Relaxed surfaces of GePN3 (P21)

Miller indices refer to the conventional cell with roughly a = 5.4 Å, b = 4.8 Å, c = 5.4 Å, beta = 119.8°. A slab's termination, or an adsorbate's site, needn't be the most stable one. Unless it was free, the lattice is the bulk crystal's, which may come from another functional.

A (10-2) slab (8 Ge, 24 N and 8 P atoms), relaxed in r2SCAN with the first 14 atoms held:
40
Lattice="4.7616 0 0 0 9.3226 0 0 0 24.2177" pbc="T T F"
P 4.709 2.401 10.146
Ge 4.761 5.543 10.218
N 1.941 8.117 10.175
N 1.579 2.699 10.414
N 3.959 2.055 11.615
Ge 2.38 8.533 11.811
P 2.328 2.353 11.884
N 4.321 5.959 11.855
N 1.747 0.876 12.334
N 4.128 8.571 12.388
P 4.709 7.093 12.837
Ge 4.761 0.913 12.91
N 1.941 3.487 12.867
N 1.579 7.391 13.106
N 0.116 4.183 5.269
N 4.495 4.988 5.902
N 4.049 8.738 7.027
Ge 3.508 1.072 7.628
N 1.516 7.316 7.763
P 0.015 7.695 7.864
N 3.913 6.713 8.869
Ge 2.348 3.795 8.983
N 4.489 1.252 9.115
P 2.264 6.975 9.162
N 4.117 3.874 9.692
N 1.773 5.497 9.703
N 3.948 6.703 14.258
N 4.31 1.345 14.53
Ge 2.342 3.864 14.533
P 2.333 7.001 14.575
N 1.699 5.538 15.014
N 4.1 3.941 15.105
P 4.643 2.449 15.571
Ge 4.716 5.627 15.629
N 2.115 8.091 15.699
N 1.521 2.731 15.871
N 3.885 2.037 16.963
P 2.33 1.993 17.178
N 4.146 6.219 17.202
Ge 3.187 7.723 17.155
